Relaxed structures from a DFT study of an adlayer of NH3 on Al/Ir-terminated IrAl(110)

They can include metastable forms and reference structures, such as a clean host or a free molecule. Learned potentials proposed many of the starting structures, and made any amorphous part.

A slab (Al32H3Ir32N), relaxed in rev-vdW-DF2 with the first 32 atoms held:
68
Lattice="10.4141 0 0 -3.4714 9.8185 0 0 0 22.5" pbc="T T F"
Ir 0.868 1.227 6
Al 3.471 1.227 6
Ir 6.075 1.227 6
Al 8.678 1.227 6
Al 0 3.682 6
Ir 2.603 3.682 6
Al 5.207 3.682 6
Ir 7.81 3.682 6
Ir -0.868 6.136 6
Al 1.736 6.136 6
Ir 4.339 6.136 6
Al 6.943 6.136 6
Al -1.736 8.591 6
Ir 0.868 8.591 6
Al 3.471 8.591 6
Ir 6.075 8.591 6
Al 0 0 8.126
Ir 2.603 0 8.126
Al 5.207 0 8.126
Ir 7.81 0 8.126
Ir -0.868 2.455 8.126
Al 1.736 2.455 8.126
Ir 4.339 2.455 8.126
Al 6.943 2.455 8.126
Al -1.736 4.909 8.126
Ir 0.868 4.909 8.126
Al 3.471 4.909 8.126
Ir 6.075 4.909 8.126
Ir -2.603 7.364 8.126
Al 0 7.364 8.126
Ir 2.603 7.364 8.126
Al 5.207 7.364 8.126
Ir 0.865 1.226 10.197
Ir 6.071 1.23 10.195
Ir 2.565 3.709 10.217
Ir 7.81 3.677 10.195
Ir -0.833 6.112 10.214
Ir 4.34 6.139 10.197
Ir 0.871 8.594 10.195
Ir 6.081 8.587 10.197
Al 3.47 1.234 10.274
Al 8.673 1.218 10.27
Al -0.008 3.671 10.309
Al 5.201 3.681 10.275
Al 1.744 6.148 10.309
Al 6.948 6.137 10.275
Al -1.735 8.586 10.276
Al 3.479 8.6 10.27
Ir 2.605 0.003 12.279
Ir 9.518 2.411 12.29
Ir 4.333 2.457 12.277
Ir 6.075 4.908 12.279
Ir -2.591 7.353 12.28
Ir 2.636 7.406 12.29
Ir 4.341 9.816 12.285
Ir 0.878 4.907 12.41
Al 8.647 4.885 12.437
Al 0.01 7.404 12.437
Al 5.214 0.023 12.54
Al 1.73 2.421 12.451
Al 6.922 2.44 12.538
Al 3.505 4.925 12.452
Al 5.23 7.374 12.541
Al 6.941 9.791 12.539
N 0.82 4.997 14.621
H 0.896 4.06 15.027
H -0.048 5.415 14.971
H 1.601 5.571 14.955

A slab (Al32H3Ir32N), relaxed in rev-vdW-DF2 with the first 32 atoms held:
68
Lattice="10.4141 0 0 -3.4714 9.8185 0 0 0 22.5" pbc="T T F"
Ir 0.868 1.227 6
Al 3.471 1.227 6
Ir 6.075 1.227 6
Al 8.678 1.227 6
Al 0 3.682 6
Ir 2.603 3.682 6
Al 5.207 3.682 6
Ir 7.81 3.682 6
Ir -0.868 6.136 6
Al 1.736 6.136 6
Ir 4.339 6.136 6
Al 6.943 6.136 6
Al -1.736 8.591 6
Ir 0.868 8.591 6
Al 3.471 8.591 6
Ir 6.075 8.591 6
Al 0 0 8.126
Ir 2.603 0 8.126
Al 5.207 0 8.126
Ir 7.81 0 8.126
Ir -0.868 2.455 8.126
Al 1.736 2.455 8.126
Ir 4.339 2.455 8.126
Al 6.943 2.455 8.126
Al -1.736 4.909 8.126
Ir 0.868 4.909 8.126
Al 3.471 4.909 8.126
Ir 6.075 4.909 8.126
Ir -2.603 7.364 8.126
Al 0 7.364 8.126
Ir 2.603 7.364 8.126
Al 5.207 7.364 8.126
Ir 0.867 1.225 10.2
Ir 6.076 1.227 10.195
Ir 2.605 3.683 10.197
Ir 7.811 3.68 10.194
Ir -0.869 6.138 10.195
Ir 4.338 6.135 10.197
Ir 0.866 8.591 10.195
Ir 6.076 8.593 10.2
Al 3.47 1.228 10.272
Al 8.678 1.227 10.278
Al 0.001 3.681 10.272
Al 5.2 3.687 10.281
Al 1.742 6.132 10.281
Al 6.942 6.138 10.271
Al -1.736 8.591 10.278
Al 3.473 8.591 10.271
Ir 2.608 0.001 12.278
Ir 7.806 0 12.278
Ir -0.869 2.459 12.278
Ir 4.329 2.458 12.274
Ir 0.875 4.9 12.274
Ir 6.07 4.918 12.274
Ir -2.603 7.359 12.278
Ir 2.614 7.361 12.274
Al 0 0 12.513
Al 5.207 0 12.513
Al 1.738 2.459 12.501
Al 6.938 2.458 12.501
Al -1.736 4.909 12.514
Al 0.005 7.361 12.5
Al 5.204 7.36 12.502
Al 3.47 4.907 12.806
N 3.5 4.925 14.883
H 4.47 4.979 15.216
H 2.979 5.732 15.245
H 3.08 4.069 15.265

A slab (Al32H6Ir32N2), relaxed in rev-vdW-DF2 with the first 32 atoms held:
72
Lattice="10.4141 0 0 -3.4714 9.8185 0 0 0 22.5" pbc="T T F"
Ir 0.868 1.227 6
Al 3.471 1.227 6
Ir 6.075 1.227 6
Al 8.678 1.227 6
Al 0 3.682 6
Ir 2.603 3.682 6
Al 5.207 3.682 6
Ir 7.81 3.682 6
Ir -0.868 6.136 6
Al 1.736 6.136 6
Ir 4.339 6.136 6
Al 6.943 6.136 6
Al -1.736 8.591 6
Ir 0.868 8.591 6
Al 3.471 8.591 6
Ir 6.075 8.591 6
Al 0 0 8.126
Ir 2.603 0 8.126
Al 5.207 0 8.126
Ir 7.81 0 8.126
Ir -0.868 2.455 8.126
Al 1.736 2.455 8.126
Ir 4.339 2.455 8.126
Al 6.943 2.455 8.126
Al -1.736 4.909 8.126
Ir 0.868 4.909 8.126
Al 3.471 4.909 8.126
Ir 6.075 4.909 8.126
Ir -2.603 7.364 8.126
Al 0 7.364 8.126
Ir 2.603 7.364 8.126
Al 5.207 7.364 8.126
Ir 0.864 1.23 10.191
Ir 6.106 1.205 10.22
Ir 2.572 3.704 10.213
Ir 7.81 3.683 10.196
Ir -0.837 6.115 10.22
Ir 4.335 6.139 10.191
Ir 0.867 8.592 10.196
Ir 6.044 8.613 10.213
Al 3.476 1.233 10.272
Al 8.68 1.235 10.299
Al -0.007 3.677 10.299
Al 5.203 3.676 10.272
Al 1.738 6.145 10.299
Al 6.947 6.142 10.272
Al -1.74 8.585 10.272
Al 3.464 8.587 10.299
Ir 2.6 0.004 12.281
Ir 4.325 2.463 12.282
Ir 9.539 2.46 12.306
Ir 6.072 4.912 12.281
Ir 2.596 7.369 12.308
Ir 7.796 7.373 12.282
Al 0.025 0.009 12.442
Ir 7.791 0.014 12.401
Al 1.735 2.43 12.443
Ir 0.85 4.925 12.401
Al 3.497 4.918 12.444
Al 5.206 7.337 12.444
Al 5.17 0.007 12.471
Al 6.922 2.486 12.469
Al 8.642 4.917 12.469
Al -0.02 7.397 12.47
N 0.978 4.874 14.611
N 4.435 9.748 14.61
H 1.684 4.211 14.944
H 1.236 5.809 14.942
H 5.238 9.201 14.937
H 7.995 0.878 14.986
H 0.075 4.603 15.012
H 3.583 9.309 14.974

A slab (Al32H6Ir32N2), relaxed in rev-vdW-DF2 with the first 32 atoms held:
72
Lattice="10.4141 0 0 -3.4714 9.8185 0 0 0 22.5" pbc="T T F"
Ir 0.868 1.227 6
Al 3.471 1.227 6
Ir 6.075 1.227 6
Al 8.678 1.227 6
Al 0 3.682 6
Ir 2.603 3.682 6
Al 5.207 3.682 6
Ir 7.81 3.682 6
Ir -0.868 6.136 6
Al 1.736 6.136 6
Ir 4.339 6.136 6
Al 6.943 6.136 6
Al -1.736 8.591 6
Ir 0.868 8.591 6
Al 3.471 8.591 6
Ir 6.075 8.591 6
Al 0 0 8.126
Ir 2.603 0 8.126
Al 5.207 0 8.126
Ir 7.81 0 8.126
Ir -0.868 2.455 8.126
Al 1.736 2.455 8.126
Ir 4.339 2.455 8.126
Al 6.943 2.455 8.126
Al -1.736 4.909 8.126
Ir 0.868 4.909 8.126
Al 3.471 4.909 8.126
Ir 6.075 4.909 8.126
Ir -2.603 7.364 8.126
Al 0 7.364 8.126
Ir 2.603 7.364 8.126
Al 5.207 7.364 8.126
Ir 0.869 1.229 10.197
Ir 6.113 1.201 10.212
Ir 2.608 3.681 10.195
Ir 7.814 3.684 10.194
Ir -0.875 6.141 10.196
Ir 4.334 6.134 10.194
Ir 0.866 8.588 10.195
Ir 6.042 8.616 10.215
Al 3.477 1.228 10.267
Al 8.687 1.239 10.303
Al 0.006 3.691 10.266
Al 5.201 3.681 10.28
Al 1.735 6.125 10.274
Al 6.94 6.143 10.27
Al -1.741 8.589 10.279
Al 3.464 8.579 10.305
Ir 2.611 0.003 12.28
Ir 4.333 2.447 12.273
Ir -0.845 2.498 12.288
Ir 0.874 4.904 12.282
Ir 6.069 4.919 12.276
Ir 2.584 7.317 12.289
Ir 7.793 7.365 12.283
Al 0.037 0.018 12.43
Ir 7.803 0.018 12.397
Al 6.938 2.497 12.439
Al 5.187 7.326 12.433
Al 1.709 9.799 12.448
Al 1.751 2.47 12.51
Al -1.733 4.931 12.532
Al -0.022 7.35 12.517
Al 3.463 4.879 12.803
N 7.927 0.015 14.609
H 8.224 0.946 14.918
N 3.505 4.813 14.886
H 5.14 9.152 14.953
H 3.546 9.61 15.023
H 3.443 3.834 15.193
H 4.394 5.198 15.226
H 2.724 5.343 15.287

A slab (Al32H6Ir32N2), relaxed in rev-vdW-DF2 with the first 32 atoms held:
72
Lattice="10.4141 0 0 -3.4714 9.8185 0 0 0 22.5" pbc="T T F"
Ir 0.868 1.227 6
Al 3.471 1.227 6
Ir 6.075 1.227 6
Al 8.678 1.227 6
Al 0 3.682 6
Ir 2.603 3.682 6
Al 5.207 3.682 6
Ir 7.81 3.682 6
Ir -0.868 6.136 6
Al 1.736 6.136 6
Ir 4.339 6.136 6
Al 6.943 6.136 6
Al -1.736 8.591 6
Ir 0.868 8.591 6
Al 3.471 8.591 6
Ir 6.075 8.591 6
Al 0 0 8.126
Ir 2.603 0 8.126
Al 5.207 0 8.126
Ir 7.81 0 8.126
Ir -0.868 2.455 8.126
Al 1.736 2.455 8.126
Ir 4.339 2.455 8.126
Al 6.943 2.455 8.126
Al -1.736 4.909 8.126
Ir 0.868 4.909 8.126
Al 3.471 4.909 8.126
Ir 6.075 4.909 8.126
Ir -2.603 7.364 8.126
Al 0 7.364 8.126
Ir 2.603 7.364 8.126
Al 5.207 7.364 8.126
Ir 0.899 1.205 10.219
Ir 6.071 1.23 10.192
Ir 2.603 3.683 10.195
Ir 7.78 3.703 10.213
Ir -0.872 6.139 10.192
Ir 4.37 6.114 10.219
Ir 0.837 8.613 10.213
Ir 6.075 8.591 10.195
Al 3.474 1.235 10.3
Al 8.683 1.233 10.272
Al -0.004 3.676 10.272
Al 5.2 3.677 10.3
Al 1.74 6.142 10.272
Al 6.945 6.144 10.299
Al -1.742 8.586 10.299
Al 3.467 8.585 10.272
Ir 7.808 0.002 12.281
Ir 4.333 2.459 12.308
Ir 9.535 2.463 12.282
Ir 0.864 4.913 12.281
Ir 2.592 7.371 12.282
Ir 7.804 7.368 12.306
Ir 2.589 0.014 12.401
Al 5.234 0.009 12.448
Al 6.943 2.427 12.447
Al -1.712 4.916 12.443
Ir 6.057 4.92 12.401
Al 0.001 7.34 12.444
Al 10.38 0.007 12.465
Al 1.718 2.488 12.47
Al 3.434 4.914 12.47
Al 5.188 7.394 12.466
N 6.132 4.819 14.612
N -0.765 9.806 14.612
H 3.041 0.907 14.921
H 5.353 4.233 14.931
H 7.005 4.405 14.952
H 6.047 5.756 15.017
H -0.113 9.095 14.958
H -1.684 9.619 15.022

A slab (Al32H6Ir32N2), relaxed in rev-vdW-DF2 with the first 32 atoms held:
72
Lattice="10.4141 0 0 -3.4714 9.8185 0 0 0 22.5" pbc="T T F"
Ir 0.868 1.227 6
Al 3.471 1.227 6
Ir 6.075 1.227 6
Al 8.678 1.227 6
Al 0 3.682 6
Ir 2.603 3.682 6
Al 5.207 3.682 6
Ir 7.81 3.682 6
Ir -0.868 6.136 6
Al 1.736 6.136 6
Ir 4.339 6.136 6
Al 6.943 6.136 6
Al -1.736 8.591 6
Ir 0.868 8.591 6
Al 3.471 8.591 6
Ir 6.075 8.591 6
Al 0 0 8.126
Ir 2.603 0 8.126
Al 5.207 0 8.126
Ir 7.81 0 8.126
Ir -0.868 2.455 8.126
Al 1.736 2.455 8.126
Ir 4.339 2.455 8.126
Al 6.943 2.455 8.126
Al -1.736 4.909 8.126
Ir 0.868 4.909 8.126
Al 3.471 4.909 8.126
Ir 6.075 4.909 8.126
Ir -2.603 7.364 8.126
Al 0 7.364 8.126
Ir 2.603 7.364 8.126
Al 5.207 7.364 8.126
Ir 0.9 1.21 10.208
Ir 6.113 1.205 10.213
Ir 2.61 3.683 10.194
Ir 7.819 3.681 10.199
Ir -0.876 6.137 10.199
Ir 4.332 6.135 10.194
Ir 0.83 8.614 10.213
Ir 6.043 8.609 10.208
Al 3.486 1.241 10.3
Al 8.692 1.24 10.304
Al 0.004 3.684 10.273
Al 5.215 3.682 10.27
Al 1.727 6.136 10.27
Al 6.938 6.134 10.273
Al -1.749 8.578 10.304
Al 3.456 8.577 10.3
Ir -0.831 2.476 12.299
Ir 4.37 2.485 12.292
Ir 0.867 4.914 12.285
Ir 6.076 4.904 12.285
Ir 2.572 7.333 12.292
Ir 7.773 7.342 12.299
Al 0 0 12.38
Al 5.207 0 12.408
Ir 7.792 0.005 12.392
Al 1.758 2.505 12.446
Al 5.185 7.313 12.446
Ir -0.849 9.814 12.392
Al 6.964 2.495 12.472
Al -0.021 7.324 12.472
Al -1.736 4.909 12.551
Al 3.471 4.909 12.552
N 2.523 0.116 14.605
N 4.423 9.705 14.604
H 1.683 0.611 14.922
H 3.34 0.634 14.944
H 3.603 9.194 14.947
H 5.26 9.205 14.921
H 7.912 0.827 15.009
H -0.958 8.995 15.011

A slab (Al32H9Ir32N3), relaxed in rev-vdW-DF2 with the first 32 atoms held:
76
Lattice="10.4141 0 0 -3.4714 9.8185 0 0 0 22.5" pbc="T T F"
Ir 0.868 1.227 6
Al 3.471 1.227 6
Ir 6.075 1.227 6
Al 8.678 1.227 6
Al 0 3.682 6
Ir 2.603 3.682 6
Al 5.207 3.682 6
Ir 7.81 3.682 6
Ir -0.868 6.136 6
Al 1.736 6.136 6
Ir 4.339 6.136 6
Al 6.943 6.136 6
Al -1.736 8.591 6
Ir 0.868 8.591 6
Al 3.471 8.591 6
Ir 6.075 8.591 6
Al 0 0 8.126
Ir 2.603 0 8.126
Al 5.207 0 8.126
Ir 7.81 0 8.126
Ir -0.868 2.455 8.126
Al 1.736 2.455 8.126
Ir 4.339 2.455 8.126
Al 6.943 2.455 8.126
Al -1.736 4.909 8.126
Ir 0.868 4.909 8.126
Al 3.471 4.909 8.126
Ir 6.075 4.909 8.126
Ir -2.603 7.364 8.126
Al 0 7.364 8.126
Ir 2.603 7.364 8.126
Al 5.207 7.364 8.126
Ir 0.894 1.209 10.201
Ir 6.107 1.21 10.219
Ir 2.579 3.705 10.208
Ir 7.815 3.679 10.2
Ir -0.841 6.112 10.219
Ir 4.333 6.141 10.191
Ir 0.832 8.616 10.211
Ir 6.045 8.606 10.208
Al 3.486 1.246 10.294
Al 8.687 1.238 10.299
Al -0.008 3.67 10.299
Al 5.209 3.681 10.271
Al 6.944 6.134 10.271
Al 1.737 6.153 10.294
Al -1.749 8.571 10.294
Al 3.456 8.585 10.294
Ir -0.857 2.446 12.319
Ir 4.343 2.489 12.299
Ir 6.075 4.909 12.286
Ir 7.779 7.35 12.3
Ir 2.594 7.37 12.308
Al 5.203 0.017 12.43
Ir 7.783 0.015 12.386
Al 1.739 2.461 12.386
Ir 0.843 4.928 12.386
Al 3.499 4.93 12.449
Al 5.198 7.33 12.448
Al -0.017 7.362 12.431
Ir -0.85 9.806 12.375
Al 6.937 9.813 12.387
Al 6.94 2.492 12.491
Al 8.642 4.9 12.49
N 2.461 0.104 14.585
N 0.99 4.805 14.594
N 4.469 9.719 14.594
H 1.653 0.67 14.87
H 0.17 4.296 14.942
H 1.833 4.307 14.899
H 5.257 9.134 14.895
H 3.31 0.539 14.962
H 8.08 0.846 14.962
H 1.016 5.75 14.989
H -1.126 8.978 14.966
H 3.607 9.312 14.971

A slab (Al32H9Ir32N3), relaxed in rev-vdW-DF2 with the first 32 atoms held:
76
Lattice="10.4141 0 0 -3.4714 9.8185 0 0 0 22.5" pbc="T T F"
Ir 0.868 1.227 6
Al 3.471 1.227 6
Ir 6.075 1.227 6
Al 8.678 1.227 6
Al 0 3.682 6
Ir 2.603 3.682 6
Al 5.207 3.682 6
Ir 7.81 3.682 6
Ir -0.868 6.136 6
Al 1.736 6.136 6
Ir 4.339 6.136 6
Al 6.943 6.136 6
Al -1.736 8.591 6
Ir 0.868 8.591 6
Al 3.471 8.591 6
Ir 6.075 8.591 6
Al 0 0 8.126
Ir 2.603 0 8.126
Al 5.207 0 8.126
Ir 7.81 0 8.126
Ir -0.868 2.455 8.126
Al 1.736 2.455 8.126
Ir 4.339 2.455 8.126
Al 6.943 2.455 8.126
Al -1.736 4.909 8.126
Ir 0.868 4.909 8.126
Al 3.471 4.909 8.126
Ir 6.075 4.909 8.126
Ir -2.603 7.364 8.126
Al 0 7.364 8.126
Ir 2.603 7.364 8.126
Al 5.207 7.364 8.126
Ir 0.9 1.2 10.21
Ir 6.073 1.235 10.193
Ir 2.571 3.71 10.21
Ir 7.812 3.674 10.193
Ir -0.84 6.113 10.209
Ir 4.336 6.145 10.195
Ir 0.84 8.615 10.209
Ir 6.078 8.583 10.196
Al 3.479 1.245 10.297
Al 8.675 1.225 10.277
Al -0.008 3.664 10.297
Al 5.211 3.684 10.277
Al 6.944 6.13 10.268
Al 1.746 6.154 10.299
Al -1.745 8.573 10.299
Al 3.471 8.598 10.268
Ir 7.801 0.005 12.282
Ir 9.526 2.428 12.292
Ir 4.359 2.481 12.292
Ir 6.083 4.906 12.281
Ir 7.799 7.322 12.297
Ir 2.616 7.406 12.297
Ir 2.582 0.004 12.381
Al 5.24 0.039 12.443
Al 1.736 2.454 12.409
Ir 0.89 4.903 12.381
Al 8.647 4.87 12.44
Al 0 7.364 12.376
Al 3.513 4.938 12.457
Al 5.207 7.364 12.543
Al 6.901 9.79 12.455
Al 6.944 2.453 12.804
N 0.833 5.038 14.596
N -0.844 9.685 14.597
N 6.923 2.494 14.892
H -0.068 5.394 14.932
H 1.571 5.69 14.886
H -1.579 9.027 14.88
H 0.058 9.334 14.937
H 2.456 0.783 15.022
H 0.995 4.12 15.019
H 6.038 2.102 15.231
H 6.983 3.471 15.204
H 7.708 1.956 15.274

A slab (Al32H9Ir32N3), relaxed in rev-vdW-DF2 with the first 32 atoms held:
76
Lattice="10.4141 0 0 -3.4714 9.8185 0 0 0 22.5" pbc="T T F"
Ir 0.868 1.227 6
Al 3.471 1.227 6
Ir 6.075 1.227 6
Al 8.678 1.227 6
Al 0 3.682 6
Ir 2.603 3.682 6
Al 5.207 3.682 6
Ir 7.81 3.682 6
Ir -0.868 6.136 6
Al 1.736 6.136 6
Ir 4.339 6.136 6
Al 6.943 6.136 6
Al -1.736 8.591 6
Ir 0.868 8.591 6
Al 3.471 8.591 6
Ir 6.075 8.591 6
Al 0 0 8.126
Ir 2.603 0 8.126
Al 5.207 0 8.126
Ir 7.81 0 8.126
Ir -0.868 2.455 8.126
Al 1.736 2.455 8.126
Ir 4.339 2.455 8.126
Al 6.943 2.455 8.126
Al -1.736 4.909 8.126
Ir 0.868 4.909 8.126
Al 3.471 4.909 8.126
Ir 6.075 4.909 8.126
Ir -2.603 7.364 8.126
Al 0 7.364 8.126
Ir 2.603 7.364 8.126
Al 5.207 7.364 8.126
Ir 0.894 1.208 10.202
Ir 6.108 1.21 10.219
Ir 2.579 3.705 10.208
Ir 7.815 3.679 10.2
Ir -0.841 6.112 10.219
Ir 4.333 6.141 10.191
Ir 0.832 8.616 10.211
Ir 6.045 8.606 10.209
Al 3.486 1.246 10.293
Al 8.687 1.238 10.299
Al -0.008 3.67 10.298
Al 5.209 3.682 10.271
Al 6.944 6.135 10.272
Al 1.737 6.152 10.294
Al -1.749 8.571 10.294
Al 3.457 8.584 10.294
Ir -0.857 2.446 12.319
Ir 4.344 2.489 12.299
Ir 6.075 4.909 12.286
Ir 7.78 7.35 12.3
Ir 2.594 7.37 12.308
Al 5.204 0.017 12.429
Ir 7.784 0.014 12.386
Al 1.739 2.462 12.386
Ir 0.844 4.927 12.386
Al 3.499 4.929 12.45
Al 5.198 7.329 12.449
Al -0.017 7.362 12.43
Ir -0.849 9.809 12.376
Al 6.939 9.814 12.389
Al 6.94 2.491 12.49
Al 8.641 4.899 12.489
N 2.49 0.125 14.586
N 0.977 4.797 14.594
N 4.461 9.713 14.594
H 1.636 0.614 14.88
H 3.3 0.653 14.928
H 0.179 4.246 14.927
H 1.841 4.337 14.904
H 5.268 9.157 14.897
H 8.033 0.842 14.972
H 0.953 5.737 15
H -0.99 9.003 14.994
H 3.611 9.272 14.961

A slab (Al32H9Ir32N3), relaxed in rev-vdW-DF2 with the first 32 atoms held:
76
Lattice="10.4141 0 0 -3.4714 9.8185 0 0 0 22.5" pbc="T T F"
Ir 0.868 1.227 6
Al 3.471 1.227 6
Ir 6.075 1.227 6
Al 8.678 1.227 6
Al 0 3.682 6
Ir 2.603 3.682 6
Al 5.207 3.682 6
Ir 7.81 3.682 6
Ir -0.868 6.136 6
Al 1.736 6.136 6
Ir 4.339 6.136 6
Al 6.943 6.136 6
Al -1.736 8.591 6
Ir 0.868 8.591 6
Al 3.471 8.591 6
Ir 6.075 8.591 6
Al 0 0 8.126
Ir 2.603 0 8.126
Al 5.207 0 8.126
Ir 7.81 0 8.126
Ir -0.868 2.455 8.126
Al 1.736 2.455 8.126
Ir 4.339 2.455 8.126
Al 6.943 2.455 8.126
Al -1.736 4.909 8.126
Ir 0.868 4.909 8.126
Al 3.471 4.909 8.126
Ir 6.075 4.909 8.126
Ir -2.603 7.364 8.126
Al 0 7.364 8.126
Ir 2.603 7.364 8.126
Al 5.207 7.364 8.126
Ir 0.871 1.231 10.194
Ir 6.107 1.204 10.207
Ir 2.602 3.68 10.201
Ir 7.811 3.682 10.19
Ir 4.337 6.133 10.197
Ir -0.9 6.159 10.207
Ir 0.868 8.592 10.19
Ir 6.075 8.591 10.237
Al 3.47 1.24 10.276
Al 8.69 1.232 10.3
Al 0.013 3.686 10.276
Al 5.2 3.674 10.265
Al 1.73 6.128 10.265
Al 6.934 6.133 10.298
Al -1.736 8.604 10.301
Al 3.471 8.582 10.298
Ir 2.61 0.042 12.297
Ir -0.828 2.475 12.296
Ir 4.348 2.457 12.284
Ir 0.868 4.916 12.285
Ir 6.053 4.88 12.291
Ir 2.583 7.335 12.291
Al 0.04 0.056 12.427
Al 6.95 2.478 12.426
Al 8.683 4.881 12.418
Al 5.173 7.316 12.415
Al 0.019 7.378 12.427
Ir 7.792 7.372 12.39
Al 1.708 9.813 12.42
Ir 4.354 9.805 12.39
Al 3.454 4.887 12.519
Al 1.758 2.489 12.822
N 7.649 0.084 14.605
N -2.477 7.227 14.605
H 6.86 0.668 14.902
N 1.856 2.567 14.908
H -1.656 6.689 14.902
H 8.506 0.489 14.994
H 7.101 6.755 14.962
H -2.399 8.168 15.002
H 4.029 8.957 14.971
H 2.78 2.932 15.171
H 1.757 1.626 15.304
H 1.124 3.183 15.28

A slab (Al32H12Ir32N4), relaxed in rev-vdW-DF2 with the first 32 atoms held:
80
Lattice="10.4141 0 0 -3.4714 9.8185 0 0 0 22.5" pbc="T T F"
Ir 0.868 1.227 6
Al 3.471 1.227 6
Ir 6.075 1.227 6
Al 8.678 1.227 6
Al 0 3.682 6
Ir 2.603 3.682 6
Al 5.207 3.682 6
Ir 7.81 3.682 6
Ir -0.868 6.136 6
Al 1.736 6.136 6
Ir 4.339 6.136 6
Al 6.943 6.136 6
Al -1.736 8.591 6
Ir 0.868 8.591 6
Al 3.471 8.591 6
Ir 6.075 8.591 6
Al 0 0 8.126
Ir 2.603 0 8.126
Al 5.207 0 8.126
Ir 7.81 0 8.126
Ir -0.868 2.455 8.126
Al 1.736 2.455 8.126
Ir 4.339 2.455 8.126
Al 6.943 2.455 8.126
Al -1.736 4.909 8.126
Ir 0.868 4.909 8.126
Al 3.471 4.909 8.126
Ir 6.075 4.909 8.126
Ir -2.603 7.364 8.126
Al 0 7.364 8.126
Ir 2.603 7.364 8.126
Al 5.207 7.364 8.126
Ir 0.899 1.204 10.214
Ir 6.098 1.212 10.21
Ir 2.579 3.697 10.213
Ir 7.781 3.705 10.211
Ir -0.839 6.114 10.211
Ir 4.364 6.121 10.213
Ir 0.845 8.606 10.21
Ir 6.045 8.614 10.213
Al 3.482 1.24 10.291
Al 8.689 1.245 10.289
Al -0.009 3.664 10.289
Al 5.195 3.669 10.291
Al 1.748 6.15 10.291
Al 6.952 6.154 10.289
Al -1.746 8.574 10.289
Al 3.461 8.578 10.291
Ir -0.869 2.457 12.312
Ir 4.342 2.452 12.322
Ir -2.602 7.361 12.312
Ir 2.602 7.366 12.322
Al 0 0 12.436
Ir 2.587 0.006 12.375
Al 5.207 0 12.399
Al 1.736 2.452 12.425
Al 6.944 2.458 12.413
Al -1.735 4.909 12.429
Ir 0.865 4.911 12.375
Al 3.472 4.909 12.407
Ir 6.079 4.907 12.375
Al -0.001 7.36 12.411
Al 5.208 7.366 12.423
Ir 4.356 9.812 12.375
N 7.686 0.06 14.584
N 0.964 4.935 14.588
N 5.975 4.904 14.588
N -0.746 9.747 14.584
H 6.927 0.679 14.892
H 2.883 0.881 14.93
H 5.644 3.974 14.874
H 1.582 4.196 14.942
H 5.312 5.608 14.929
H 1.351 5.848 14.857
H 4.014 8.928 14.916
H 0.037 9.156 14.888
H 8.567 0.403 14.98
H 0.035 4.807 15.001
H 6.894 5.098 14.995
H -1.614 9.359 14.968

A slab (Al32H12Ir32N4), relaxed in rev-vdW-DF2 with the first 32 atoms held:
80
Lattice="10.4141 0 0 -3.4714 9.8185 0 0 0 22.5" pbc="T T F"
Ir 0.868 1.227 6
Al 3.471 1.227 6
Ir 6.075 1.227 6
Al 8.678 1.227 6
Al 0 3.682 6
Ir 2.603 3.682 6
Al 5.207 3.682 6
Ir 7.81 3.682 6
Ir -0.868 6.136 6
Al 1.736 6.136 6
Ir 4.339 6.136 6
Al 6.943 6.136 6
Al -1.736 8.591 6
Ir 0.868 8.591 6
Al 3.471 8.591 6
Ir 6.075 8.591 6
Al 0 0 8.126
Ir 2.603 0 8.126
Al 5.207 0 8.126
Ir 7.81 0 8.126
Ir -0.868 2.455 8.126
Al 1.736 2.455 8.126
Ir 4.339 2.455 8.126
Al 6.943 2.455 8.126
Al -1.736 4.909 8.126
Ir 0.868 4.909 8.126
Al 3.471 4.909 8.126
Ir 6.075 4.909 8.126
Ir -2.603 7.364 8.126
Al 0 7.364 8.126
Ir 2.603 7.364 8.126
Al 5.207 7.364 8.126
Ir 0.861 1.225 10.194
Ir 6.068 1.225 10.194
Ir 2.569 3.701 10.209
Ir 7.776 3.701 10.209
Ir -0.835 6.117 10.208
Ir 4.372 6.117 10.208
Ir 0.88 8.591 10.194
Ir 6.087 8.591 10.194
Al 3.471 1.223 10.272
Al 8.678 1.223 10.272
Al -0.014 3.666 10.293
Al 5.193 3.666 10.293
Al 1.749 6.151 10.295
Al 6.956 6.151 10.295
Al -1.732 8.595 10.273
Al 3.475 8.595 10.273
Ir 4.325 2.427 12.293
Ir 9.532 2.427 12.293
Ir -2.577 7.385 12.292
Ir 2.631 7.385 12.292
Ir -0.86 9.817 12.279
Ir 4.347 9.817 12.279
Al 1.726 2.407 12.445
Al 6.933 2.407 12.446
Ir 0.867 4.899 12.372
Al 3.466 4.905 12.391
Ir 6.076 4.899 12.372
Al 8.673 4.905 12.393
Al 0.023 7.407 12.437
Al 5.231 7.408 12.436
Al 0.006 0.003 12.769
Al 5.213 0.002 12.768
N 0.771 4.866 14.591
N 5.971 4.875 14.591
H 0.298 3.992 14.851
H 5.526 3.989 14.856
H 5.403 5.651 14.947
N -3.411 9.78 14.862
N 1.795 9.781 14.862
H 1.708 4.892 15.003
H 6.906 4.935 15.005
H 0.23 5.657 14.955
H 0.917 0.436 15.172
H 6.124 0.435 15.172
H 1.831 8.803 15.171
H 7.042 8.802 15.17
H 4.444 0.431 15.258
H 9.651 0.428 15.26
